Relaxed structures from a DFT study of these cases:
- tetrakis(tert-butoxo)hafnium adsorbed on a full inhibitor layer of butanethiol (bound by BuSH → C4H9S* + ½ H2; 6.1 per nm²) on bare Cu(111)
- the reaction Hf(OtBu)4 → Hf(OtBu)3* + OtBu* (Hf(OtBu)4 = tetrakis(tert-butoxo)hafnium) at a full inhibitor layer of butanethiol (bound by BuSH → C4H9S* + ½ H2; 6.1 per nm²) on bare Cu(111)
- the reaction [C4H9S]* + Hf(OtBu)4 → OtBu* + [C4H9S]Hf(OtBu)3* (Hf(OtBu)4 = tetrakis(tert-butoxo)hafnium) at a full inhibitor layer of butanethiol (bound by BuSH → C4H9S* + ½ H2; 6.1 per nm²) on bare Cu(111)
- the reaction Hf(OtBu)4 → C16H35HfO4* + H* (by C-H scission; Hf(OtBu)4 = tetrakis(tert-butoxo)hafnium) at a full inhibitor layer of butanethiol (bound by BuSH → C4H9S* + ½ H2; 6.1 per nm²) on bare Cu(111)
- tetrakis(tert-butoxo)hafnium adsorbed on a full inhibitor layer of butanethiol (bound by BuSH → C4H9S* + ½ H2; 6.1 per nm²), less one molecule per cell, on bare Cu(111)
- the reaction Hf(OtBu)4 → C16H35HfO4* + H* (by C-H scission; Hf(OtBu)4 = tetrakis(tert-butoxo)hafnium) at a full inhibitor layer of butanethiol (bound by BuSH → C4H9S* + ½ H2; 6.1 per nm²), less one molecule per cell, on bare Cu(111)
- the reaction [C4H9S]* + Hf(OtBu)4 → OtBu* + [C4H9S]Hf(OtBu)3* (Hf(OtBu)4 = tetrakis(tert-butoxo)hafnium) at a full inhibitor layer of butanethiol (bound by BuSH → C4H9S* + ½ H2; 6.1 per nm²), less one molecule per cell, on bare Cu(111)
- the reaction Hf(OtBu)4 → Hf(OtBu)3* + OtBu* (Hf(OtBu)4 = tetrakis(tert-butoxo)hafnium) at a full inhibitor layer of butanethiol (bound by BuSH → C4H9S* + ½ H2; 6.1 per nm²), less one molecule per cell, on bare Cu(111)

They can include metastable forms and reference structures, such as a clean host or a free molecule. Learned potentials proposed many of the starting structures, and made any amorphous part.

A slab (C48Cu108H108HfO4S8), relaxed in r2SCAN+rVV10 with the first 54 atoms held:
277
Lattice="13.0813 0 0 -6.5407 11.3288 0 0 0 35" pbc="T T F"
Cu 2.907 0 6
Cu 7.267 0 6
Cu 11.628 0 6
Cu 0.727 1.259 6
Cu 5.087 1.259 6
Cu 9.448 1.259 6
Cu -1.454 2.518 6
Cu 2.907 2.518 6
Cu 7.267 2.518 6
Cu 0.727 3.776 6
Cu 5.087 3.776 6
Cu 9.448 3.776 6
Cu -1.454 5.035 6
Cu 2.907 5.035 6
Cu 7.267 5.035 6
Cu -3.634 6.294 6
Cu 0.727 6.294 6
Cu 5.087 6.294 6
Cu -1.454 7.553 6
Cu 2.907 7.553 6
Cu 7.267 7.553 6
Cu -3.634 8.811 6
Cu 0.727 8.811 6
Cu 5.087 8.811 6
Cu -5.814 10.07 6
Cu -1.453 10.07 6
Cu 2.907 10.07 6
Cu 1.454 0 8.055
Cu 5.814 0 8.055
Cu 10.174 0 8.055
Cu -0.727 1.259 8.055
Cu 3.634 1.259 8.055
Cu 7.994 1.259 8.055
Cu 1.454 2.518 8.055
Cu 5.814 2.518 8.055
Cu 10.174 2.518 8.055
Cu -0.727 3.776 8.055
Cu 3.634 3.776 8.055
Cu 7.994 3.776 8.055
Cu -2.907 5.035 8.055
Cu 1.454 5.035 8.055
Cu 5.814 5.035 8.055
Cu -0.727 6.294 8.055
Cu 3.634 6.294 8.055
Cu 7.994 6.294 8.055
Cu -2.907 7.553 8.055
Cu 1.454 7.553 8.055
Cu 5.814 7.553 8.055
Cu -5.087 8.811 8.055
Cu -0.727 8.811 8.055
Cu 3.634 8.811 8.055
Cu -2.907 10.07 8.055
Cu 1.454 10.07 8.055
Cu 5.814 10.07 8.055
Cu 0.007 0.003 10.093
Cu 6.547 1.239 10.102
Cu 10.887 1.247 10.124
Cu 2.172 1.268 10.114
Cu 0.015 2.523 10.102
Cu 4.334 2.53 10.089
Cu 8.71 2.518 10.092
Cu 2.183 3.742 10.107
Cu 6.499 3.744 10.128
Cu 10.891 3.751 10.087
Cu -0.033 5.017 10.103
Cu 4.328 5.013 10.137
Cu 8.716 5.029 10.1
Cu -2.188 6.295 10.098
Cu 2.186 6.278 10.104
Cu 6.53 6.311 10.103
Cu 0.008 7.512 10.108
Cu 4.359 7.523 10.103
Cu 8.722 7.547 10.109
Cu -2.185 8.798 10.135
Cu 2.165 8.79 10.139
Cu 6.53 8.81 10.125
Cu -4.348 10.083 10.112
Cu 0.004 10.053 10.101
Cu 4.366 10.067 10.095
Cu -2.18 11.307 10.085
Cu 2.187 11.3 10.086
Cu 5.125 1.275 12.043
Cu 0.765 1.29 12.145
Cu 9.454 1.255 12.128
Cu -1.43 2.559 12.123
Cu 9.447 3.717 12.141
Cu 0.722 3.791 12.148
Cu -1.477 5.02 12.142
Cu 7.271 5.023 12.065
Cu 5.087 8.777 12.143
Cu -5.807 10.124 12.104
Cu 2.904 10.108 12.132
Cu 0.74 11.258 12.13
Cu 5.092 11.262 12.148
Cu 2.924 0.032 12.156
Cu 7.255 2.579 12.164
Cu 2.854 4.982 12.178
Cu 0.738 6.218 12.174
Cu -3.643 6.336 12.154
Cu 5.111 6.257 12.158
Cu -1.422 7.464 12.151
Cu 2.895 7.456 12.161
Cu 7.254 7.511 12.188
Cu -3.593 8.837 12.163
Cu 0.716 8.752 12.17
Cu -1.439 10.131 12.151
Cu 5.008 3.717 12.254
H 1.508 4.938 13.231
S 3.453 1.834 13.444
S 7.937 1.244 13.889
S 12.336 1.208 13.883
S 10.067 4.974 13.92
S -5.03 8.747 13.916
S -0.907 8.776 13.924
S 3.532 8.818 13.877
S 4.894 5.134 14.113
H 5.412 1.259 14.714
H 7.22 4.953 14.713
C 4.389 1.524 14.996
Cu 2.942 4.747 15.023
H -1.221 3.876 15.119
H -1.03 5.639 15.137
H 9.825 0.482 15.176
H 9.654 2.245 15.235
C 6.299 4.687 15.243
H 1.017 7.957 15.157
H 5.376 9.633 15.195
H -5.702 11.286 15.188
C 0.353 0.924 15.345
C 9.114 1.298 15.318
H 1.111 1.707 15.308
H 6.283 3.599 15.337
C -1.745 4.824 15.27
H 5.202 7.868 15.299
H -3.219 8.008 15.319
C 4.662 8.818 15.338
H 8.487 6.899 15.378
C -4.305 7.95 15.422
C 0.246 8.699 15.376
H 0.723 9.682 15.423
H -2.838 10.862 15.436
H 4.411 2.503 15.482
C 3.838 0.493 15.95
H 2.858 0.802 16.322
H 1.171 3.497 16.347
C 1.706 4.442 16.505
H 0.94 5.228 16.479
H 6.59 6.383 16.545
H 7.829 0.209 16.635
H 11.86 0.191 16.605
C -0.456 0.974 16.626
C 8.336 1.179 16.613
H 7.545 1.935 16.628
H 9.814 4.126 16.592
C -2.48 4.89 16.596
C 6.183 5.368 16.599
H -0.791 7.306 16.64
H 3.097 8.168 16.635
C -0.525 8.368 16.643
C 3.849 8.962 16.611
H 3.295 9.908 16.589
H -0.995 1.926 16.677
H -2.996 5.852 16.664
C -4.808 8.631 16.679
H 7.179 8.655 16.668
H -1.469 8.921 16.653
H -4.48 9.675 16.684
H 5.124 5.481 16.846
H -0.845 11.124 16.752
C 4.821 0.345 17.11
H 4.273 3.682 17.281
H 5.191 1.336 17.398
H 7.945 4.535 17.533
H 3.444 6.253 17.563
H 6.51 3.543 17.673
C 6.866 4.579 17.715
H 9.733 2.272 17.843
H 3.125 2.429 17.758
H -1.103 3.729 17.79
C -1.599 4.703 17.823
H -0.78 5.425 17.811
H 1.286 8.318 17.802
H 5.498 9.652 17.81
H -5.594 11.187 17.818
H 9.971 0.543 17.859
C 0.421 0.818 17.864
C 9.197 1.317 17.863
H 1.186 1.6 17.853
C 2.33 4.422 17.901
H 8.456 6.874 17.898
C -4.327 7.926 17.943
H 5.219 7.926 17.904
C 0.27 8.705 17.903
C 4.709 8.896 17.869
C 3.484 3.432 17.989
H -3.231 7.916 17.958
H 0.374 9.793 17.972
H -2.721 10.016 18.073
C 2.771 5.821 18.304
C -2.319 10.996 18.326
H 1.887 6.455 18.378
H 3.405 0.267 18.739
O 1.378 4.001 18.924
H 3.914 3.413 18.997
C 8.366 1.213 19.135
C -2.387 4.847 19.118
C 6.587 5.137 19.104
C 3.904 9.091 19.146
H 3.379 10.05 19.143
H -1.577 10.854 19.114
H 11.949 0.151 19.239
H 7.808 0.272 19.162
C -0.357 0.919 19.168
H 7.637 2.025 19.197
H 9.863 4.134 19.16
H -2.814 5.849 19.211
H 6.894 6.181 19.192
H -0.292 7.071 19.225
C -0.358 8.161 19.18
C -4.86 8.553 19.225
H -0.848 1.892 19.259
H 5.52 5.089 19.331
H 3.268 5.812 19.278
H 3.155 8.307 19.253
H -1.415 8.43 19.251
H 7.13 8.512 19.258
H -4.573 9.603 19.307
H 7.12 4.572 19.873
H 0.307 0.794 20.029
H 8.991 1.255 20.029
H -1.747 4.664 19.982
H 4.545 9.065 20.031
H -4.481 8.033 20.109
H 0.141 8.561 20.065
H 4.929 1.491 20.233
Hf 1.5 3.601 20.826
H 2.033 7.444 20.931
H -3.145 10.844 20.913
H 4.428 6.634 21.142
O 2.534 1.999 21.189
C 4.916 1.801 21.278
H 10.265 2.811 21.274
H 5.045 2.886 21.317
O -0.29 3.483 21.551
H 11.21 1.371 21.684
O 2.436 5 21.74
H 5.76 1.334 21.791
C 3.592 1.413 21.935
C -3.15 11.23 21.932
C 1.914 7.306 22.005
C 10.793 2.299 22.08
C 4.268 6.447 22.206
H 0.864 7.082 22.208
H -2.27 5.031 22.332
H -4.111 10.982 22.389
H 4.881 5.594 22.502
C 2.795 6.154 22.476
H 2.178 8.239 22.509
H -2.359 10.73 22.495
C -1.174 3.192 22.618
H 4.601 7.326 22.763
H 10.076 2.053 22.866
C -1.745 4.51 23.134
H 0.051 1.559 23.32
C 3.547 1.945 23.364
H 3.645 3.032 23.356
H -0.938 5.152 23.492
C -0.397 2.473 23.718
H 2.599 1.684 23.837
H 4.359 1.527 23.963
H -2.444 4.34 23.956
C 2.562 5.878 23.959
H 0.404 3.116 24.093
H 1.516 5.612 24.127
H 3.188 5.052 24.299
H -1.046 2.208 24.555
H 2.796 6.759 24.56

A slab (C32Cu108H72S8), relaxed in r2SCAN+rVV10 with the first 54 atoms held:
220
Lattice="13.0813 0 0 -6.5407 11.3288 0 0 0 27.5" pbc="T T F"
Cu 2.907 0 6
Cu 7.267 0 6
Cu 11.628 0 6
Cu 0.727 1.259 6
Cu 5.087 1.259 6
Cu 9.448 1.259 6
Cu -1.454 2.518 6
Cu 2.907 2.518 6
Cu 7.267 2.518 6
Cu 0.727 3.776 6
Cu 5.087 3.776 6
Cu 9.448 3.776 6
Cu -1.454 5.035 6
Cu 2.907 5.035 6
Cu 7.267 5.035 6
Cu -3.634 6.294 6
Cu 0.727 6.294 6
Cu 5.087 6.294 6
Cu -1.454 7.553 6
Cu 2.907 7.553 6
Cu 7.267 7.553 6
Cu -3.634 8.811 6
Cu 0.727 8.811 6
Cu 5.087 8.811 6
Cu -5.814 10.07 6
Cu -1.453 10.07 6
Cu 2.907 10.07 6
Cu 1.454 0 8.055
Cu 5.814 0 8.055
Cu 10.174 0 8.055
Cu -0.727 1.259 8.055
Cu 3.634 1.259 8.055
Cu 7.994 1.259 8.055
Cu 1.454 2.518 8.055
Cu 5.814 2.518 8.055
Cu 10.174 2.518 8.055
Cu -0.727 3.776 8.055
Cu 3.634 3.776 8.055
Cu 7.994 3.776 8.055
Cu -2.907 5.035 8.055
Cu 1.454 5.035 8.055
Cu 5.814 5.035 8.055
Cu -0.727 6.294 8.055
Cu 3.634 6.294 8.055
Cu 7.994 6.294 8.055
Cu -2.907 7.553 8.055
Cu 1.454 7.553 8.055
Cu 5.814 7.553 8.055
Cu -5.087 8.811 8.055
Cu -0.727 8.811 8.055
Cu 3.634 8.811 8.055
Cu -2.907 10.07 8.055
Cu 1.454 10.07 8.055
Cu 5.814 10.07 8.055
Cu 10.885 1.26 10.108
Cu 0.005 2.506 10.093
Cu 4.376 2.504 10.12
Cu 8.716 2.501 10.085
Cu 6.546 3.735 10.109
Cu -2.167 3.756 10.132
Cu 2.195 3.767 10.123
Cu -0.035 5.039 10.108
Cu 4.351 5.01 10.091
Cu 8.716 5.035 10.099
Cu -2.199 6.272 10.089
Cu 2.172 6.306 10.096
Cu 6.511 6.307 10.115
Cu 4.328 7.542 10.118
Cu 8.695 7.517 10.121
Cu -0.007 7.567 10.099
Cu -2.195 8.791 10.075
Cu 2.151 8.807 10.059
Cu 6.538 8.805 10.089
Cu 0.001 10.05 10.089
Cu -4.375 10.075 10.103
Cu 4.361 10.075 10.083
Cu -6.522 11.326 10.117
Cu -2.177 11.322 10.084
Cu 2.17 11.324 10.087
Cu 6.548 1.218 10.195
Cu 2.186 1.254 10.154
Cu 9.462 1.232 12.148
Cu 0.723 3.821 12.095
Cu 5.158 3.759 12.14
Cu 9.431 3.767 12.08
Cu 7.274 5.047 12.083
Cu 0.681 6.317 12.089
Cu 5.019 6.339 12.144
Cu -1.483 7.541 12.068
Cu -3.621 8.788 12.085
Cu 5.061 8.81 12.091
Cu -1.465 10.003 12.07
Cu 2.96 10.06 12.078
Cu 5.075 11.297 12.099
Cu 5.11 1.195 12.193
Cu 0.768 1.284 12.195
Cu -1.454 2.53 12.176
Cu 7.286 2.537 12.22
Cu 2.909 2.617 12.181
Cu -1.443 5.043 12.217
Cu 2.828 5.12 12.158
Cu 9.415 6.313 12.226
Cu 7.242 7.53 12.209
Cu 2.803 7.621 12.17
Cu -5.804 10.091 12.176
Cu 0.717 11.121 12.195
Cu -3.61 11.241 12.159
S 1.357 9.072 13.374
S 3.554 1.323 13.912
S 4.481 4.988 13.882
S -0.582 1.522 14.005
S 8.193 1.495 13.996
S 6.96 8.854 14.028
S -2.597 5.594 14.097
H -3.748 9.002 14.527
H 0.993 3.158 14.832
H -1.775 7.772 14.835
H 9.956 2.937 14.85
H 6.421 6.066 14.859
H -0.684 3.727 14.981
H -0.538 6.509 14.973
H 2.739 10.233 14.975
H 5.447 2.294 15.053
C -0.017 2.875 15.144
H 4.541 7.631 15.149
C -4.647 8.862 15.14
C 1.952 9.477 15.069
C -1.592 6.741 15.155
C 9.197 2.309 15.318
C 5.468 5.716 15.261
C 4.548 1.787 15.409
H 0.304 10.802 15.399
H 2.392 8.565 15.478
H 8.482 7.863 15.586
H 7.962 3.999 15.735
H -4.756 10.926 15.703
H 9.714 1.493 15.836
H 4.838 0.836 15.864
H 3.495 3.59 15.867
C 4.678 6.837 15.893
C 0.801 9.978 15.92
H 5.65 4.9 15.966
H 0.064 9.18 16.047
H 3.676 6.47 16.154
C -4.754 9.946 16.195
C 8.321 3.106 16.262
C 3.757 2.654 16.372
H 7.435 2.518 16.527
H 2.81 2.167 16.625
C -0.048 2.419 16.59
C -1.971 6.504 16.605
H 0.624 1.563 16.724
H 7.369 9.859 16.723
H -2.655 9.966 16.658
H -1.938 5.428 16.793
H -3.013 6.8 16.766
H -1.049 2.063 16.857
H 6.346 7.783 16.863
H 4.43 9.357 17.032
C 5.353 7.406 17.131
H 1.968 11.313 17.054
H 1.33 3.952 17.217
C -3.605 9.854 17.197
H 10.054 3.89 17.257
C 1.245 10.468 17.299
H 5.573 3.253 17.352
H -0.353 4.379 17.408
H -0.03 6.922 17.435
C 9.069 3.502 17.531
C 0.357 3.555 17.527
H -1.139 8.285 17.475
H 6.156 0.513 17.634
C 4.561 2.951 17.639
C -1.075 7.203 17.619
H -3.593 8.849 17.634
C 4.517 8.52 17.738
H 8.148 5.45 17.782
H 1.753 9.633 17.823
H 2.892 0.572 17.914
H 3.773 4.948 17.945
H 5.509 6.611 17.868
H 3.51 8.156 17.963
H 9.267 2.607 18.133
C 0.1 11.01 18.145
H 4.677 2.031 18.222
H -0.649 10.233 18.31
C -3.702 10.886 18.312
C 8.319 4.536 18.359
Cu 3.03 11.111 18.409
C 3.943 4.031 18.516
H 7.341 4.158 18.672
H 4.944 8.897 18.666
H -4.65 10.795 18.845
H 2.982 3.713 18.921
C 0.395 3.123 18.984
C -1.467 6.858 19.049
H 6.038 10.63 19.022
H -2.899 10.769 19.043
H 6.981 0.035 19.12
H 1.121 2.317 19.13
H 7.373 8.717 19.096
H -1.392 5.782 19.227
H -2.501 7.151 19.247
H -0.581 2.746 19.302
H 8.872 4.805 19.26
H 4.595 4.275 19.358
H 0.676 3.948 19.642
H -0.831 7.364 19.778
S 10.75 0.637 19.897
C 5.791 11.042 20.002
H 6.632 7.452 20.073
C 7.39 8.24 20.079
H 0.012 0.464 20.229
H 8.364 7.759 20.193
H 4.986 9.256 20.901
C 5.794 9.974 21.087
C 7.13 9.235 21.205
H -5.139 9.969 21.247
H 5.551 10.458 22.037
H 7.157 8.701 22.16

A slab (C48Cu108H108HfO4S8), relaxed in r2SCAN+rVV10 with the first 54 atoms held:
277
Lattice="13.0813 0 0 -6.5407 11.3288 0 0 0 35" pbc="T T F"
Cu 2.907 0 6
Cu 7.267 0 6
Cu 11.628 0 6
Cu 0.727 1.259 6
Cu 5.087 1.259 6
Cu 9.448 1.259 6
Cu -1.454 2.518 6
Cu 2.907 2.518 6
Cu 7.267 2.518 6
Cu 0.727 3.776 6
Cu 5.087 3.776 6
Cu 9.448 3.776 6
Cu -1.454 5.035 6
Cu 2.907 5.035 6
Cu 7.267 5.035 6
Cu -3.634 6.294 6
Cu 0.727 6.294 6
Cu 5.087 6.294 6
Cu -1.454 7.553 6
Cu 2.907 7.553 6
Cu 7.267 7.553 6
Cu -3.634 8.811 6
Cu 0.727 8.811 6
Cu 5.087 8.811 6
Cu -5.814 10.07 6
Cu -1.453 10.07 6
Cu 2.907 10.07 6
Cu 1.454 0 8.055
Cu 5.814 0 8.055
Cu 10.174 0 8.055
Cu -0.727 1.259 8.055
Cu 3.634 1.259 8.055
Cu 7.994 1.259 8.055
Cu 1.454 2.518 8.055
Cu 5.814 2.518 8.055
Cu 10.174 2.518 8.055
Cu -0.727 3.776 8.055
Cu 3.634 3.776 8.055
Cu 7.994 3.776 8.055
Cu -2.907 5.035 8.055
Cu 1.454 5.035 8.055
Cu 5.814 5.035 8.055
Cu -0.727 6.294 8.055
Cu 3.634 6.294 8.055
Cu 7.994 6.294 8.055
Cu -2.907 7.553 8.055
Cu 1.454 7.553 8.055
Cu 5.814 7.553 8.055
Cu -5.087 8.811 8.055
Cu -0.727 8.811 8.055
Cu 3.634 8.811 8.055
Cu -2.907 10.07 8.055
Cu 1.454 10.07 8.055
Cu 5.814 10.07 8.055
Cu 4.36 0 10.077
Cu 2.177 1.254 10.14
Cu 10.878 1.26 10.115
Cu -0.004 2.51 10.087
Cu 4.377 2.513 10.131
Cu 8.715 2.504 10.087
Cu 6.537 3.749 10.118
Cu -2.164 3.758 10.123
Cu 2.194 3.752 10.117
Cu 4.355 5.018 10.093
Cu 8.73 5.033 10.097
Cu -0.023 5.056 10.139
Cu -2.187 6.283 10.11
Cu 2.172 6.29 10.079
Cu 6.531 6.31 10.112
Cu 4.351 7.53 10.101
Cu 8.707 7.515 10.128
Cu -0.005 7.555 10.073
Cu -2.192 8.795 10.074
Cu 2.152 8.795 10.059
Cu 6.541 8.804 10.093
Cu 0.002 10.047 10.108
Cu -4.38 10.073 10.104
Cu 4.336 10.061 10.097
Cu 2.16 11.301 10.095
Cu 6.539 11.314 10.113
Cu 6.544 1.225 10.173
Cu 9.419 1.198 12.141
Cu 0.729 3.822 12.093
Cu 9.445 3.75 12.087
Cu 2.852 5.062 12.116
Cu 7.294 5.07 12.079
Cu 2.927 7.547 12.115
Cu -1.434 7.586 12.088
Cu -3.607 8.79 12.093
Cu 5.065 8.815 12.093
Cu -1.492 10.039 12.067
Cu 2.875 9.985 12.133
Cu -3.63 11.259 12.139
Cu 5.021 11.27 12.102
Cu 5.103 1.22 12.178
Cu 0.749 1.273 12.158
Cu 11.607 2.519 12.18
Cu 2.906 2.585 12.199
Cu 7.275 2.602 12.188
Cu 5.131 3.798 12.186
Cu -1.422 5.052 12.216
Cu -3.621 6.316 12.246
Cu 5.076 6.337 12.152
Cu 0.715 6.362 12.16
Cu 7.284 7.545 12.217
Cu -5.825 10.092 12.179
Cu 0.697 11.124 12.189
S 1.172 8.449 13.237
S 3.615 1.312 13.944
S 7.918 1.252 13.872
S -0.546 1.523 13.98
S 4.548 5.099 13.957
S -2.769 5.212 14.057
S 7.006 8.849 14.051
H -3.763 9.466 14.484
H 0.343 3.701 14.599
H 6.609 6.051 14.832
H 5.411 2.57 14.938
H -1.817 7.275 14.897
C 1.53 8.369 15.042
H 9.949 1.786 15.08
C 0.287 2.729 15.104
C -4.575 9.07 15.106
H 1.305 2.359 15.238
H 2.595 8.587 15.163
C 5.733 5.591 15.295
H -0.797 5.877 15.281
C -1.826 6.247 15.273
H 0.756 10.348 15.318
C 8.949 1.485 15.399
C 4.682 1.874 15.353
H 1.355 7.341 15.371
H -4.284 8.075 15.452
H 5.214 0.984 15.701
H 4.811 7.469 15.7
H -0.381 9.082 15.72
H 6.039 4.666 15.792
C 0.676 9.367 15.801
H 9.015 0.494 15.858
H 8.391 3.495 15.885
H -5.25 10.955 15.877
H 3.393 3.427 16.063
H -1.444 3.273 16.232
C 5.034 6.544 16.243
C 8.314 2.497 16.334
C -4.857 10.008 16.266
H 7.247 2.277 16.443
C 3.849 2.508 16.45
C -0.462 2.824 16.416
H 4.07 6.116 16.548
H -2.885 10.823 16.465
H -3.49 6.531 16.599
H 3.028 1.836 16.718
C -2.459 6.162 16.651
H -0.65 1.813 16.803
H 7.439 9.579 16.903
H -2.533 5.112 16.956
H 0.488 4.643 17.088
C -3.594 10.263 17.083
H 6.841 7.243 17.188
H -1.476 7.959 17.308
H -3.109 9.307 17.308
C 1.087 9.475 17.263
H 2.147 9.761 17.317
H 5.52 3.461 17.41
C 0.305 3.627 17.46
C 5.853 6.869 17.487
H 6.862 0.154 17.571
H 10.05 2.615 17.61
H 1.293 3.177 17.596
C 8.97 2.481 17.713
C 4.68 2.818 17.692
C -1.681 6.956 17.697
H 1.024 8.502 17.76
H 5.046 8.854 17.824
H -0.701 6.494 17.856
H -0.808 10.206 18.027
C 0.249 10.489 18.026
H 5.124 1.887 18.067
H 6.03 5.951 18.061
H 2.071 0.569 18.217
H 8.835 1.489 18.16
H 8.54 4.548 18.231
H 3.432 4.427 18.44
C 5.139 7.9 18.354
C -3.866 11 18.388
C 8.405 3.544 18.646
H 4.126 7.574 18.607
H -1.388 4.179 18.701
H 7.333 3.396 18.805
C 3.885 3.498 18.799
C -0.419 3.681 18.796
H -3.407 7.535 18.87
H -2.94 11.306 18.883
C -2.429 7.069 19.018
H -4.419 10.362 19.08
H 0.577 10.556 19.065
H -0.618 2.672 19.171
H 3.077 2.856 19.162
H 5.667 8.08 19.294
H 0.159 4.22 19.548
H -2.601 6.086 19.465
H 8.891 3.512 19.625
H 6.321 10.298 19.555
H 4.522 3.746 19.652
H -1.875 7.675 19.74
H 1.991 6.102 19.79
S 10.937 0.315 19.967
H 0.321 6.634 20.033
H 0.214 0.575 20.147
H 6.308 1.52 20.077
H 7.787 8.612 20.217
O 1.943 8.661 20.228
Cu 3.09 10.012 20.218
C 6.104 11.043 20.32
C 1.266 6.429 20.54
H 6.099 0.043 21.031
C 5.965 1.127 21.036
H -2.009 3.967 21.018
H 4.901 1.352 21.144
H 3.837 7.064 21.229
C 1.77 7.696 21.23
H 6.926 3.698 21.25
H 1.11 5.614 21.252
C 7.901 8.558 21.301
H -4.179 8.172 21.5
H -4.636 10.626 21.623
H 7.177 7.827 21.671
H -0.207 8.418 21.707
C 6.294 10.496 21.725
O 8.141 1.469 21.932
H 0.162 3.064 21.915
H 5.539 9.725 21.919
C -2.229 4.37 22.009
C 3.089 7.401 21.952
C -5.393 9.913 21.967
H 9.768 4.412 22.133
H -1.829 5.386 22.06
C 6.766 1.751 22.172
C 6.598 3.266 22.197
C 0.725 8.197 22.233
Hf 9.871 0.755 22.253
H 5.553 3.536 22.361
H 3.452 8.315 22.431
H 6.115 11.31 22.44
H 2.974 6.627 22.718
H 1.083 9.117 22.702
O 10.966 2.164 22.926
C -0.093 3.407 22.92
H 7.197 3.699 23.002
H 0.519 7.462 23.018
H -5.244 9.807 23.046
C -1.607 3.483 23.081
H 0.363 4.387 23.077
H 6.557 0.056 23.491
C 6.38 1.134 23.511
H 0.326 2.708 23.647
O 3.323 10.763 23.643
H 5.325 1.31 23.73
H 6.977 1.572 24.315
H 4.933 8.792 24.332
C -1.98 3.971 24.476
H 10.016 3.956 24.6
H -1.626 4.991 24.634
H 2.455 8.503 24.731
H 5.714 10.336 24.721
C 4.925 9.641 25.017
C 3.568 10.338 24.98
H -1.535 3.327 25.237
H 1.487 9.868 25.305
C 2.458 9.376 25.384
H 10.882 0.941 25.548
H 9.146 0.743 25.834
C 10.114 0.241 25.879
H 5.144 9.278 26.023
H 2.596 9.043 26.415
H 3.773 11.294 26.917
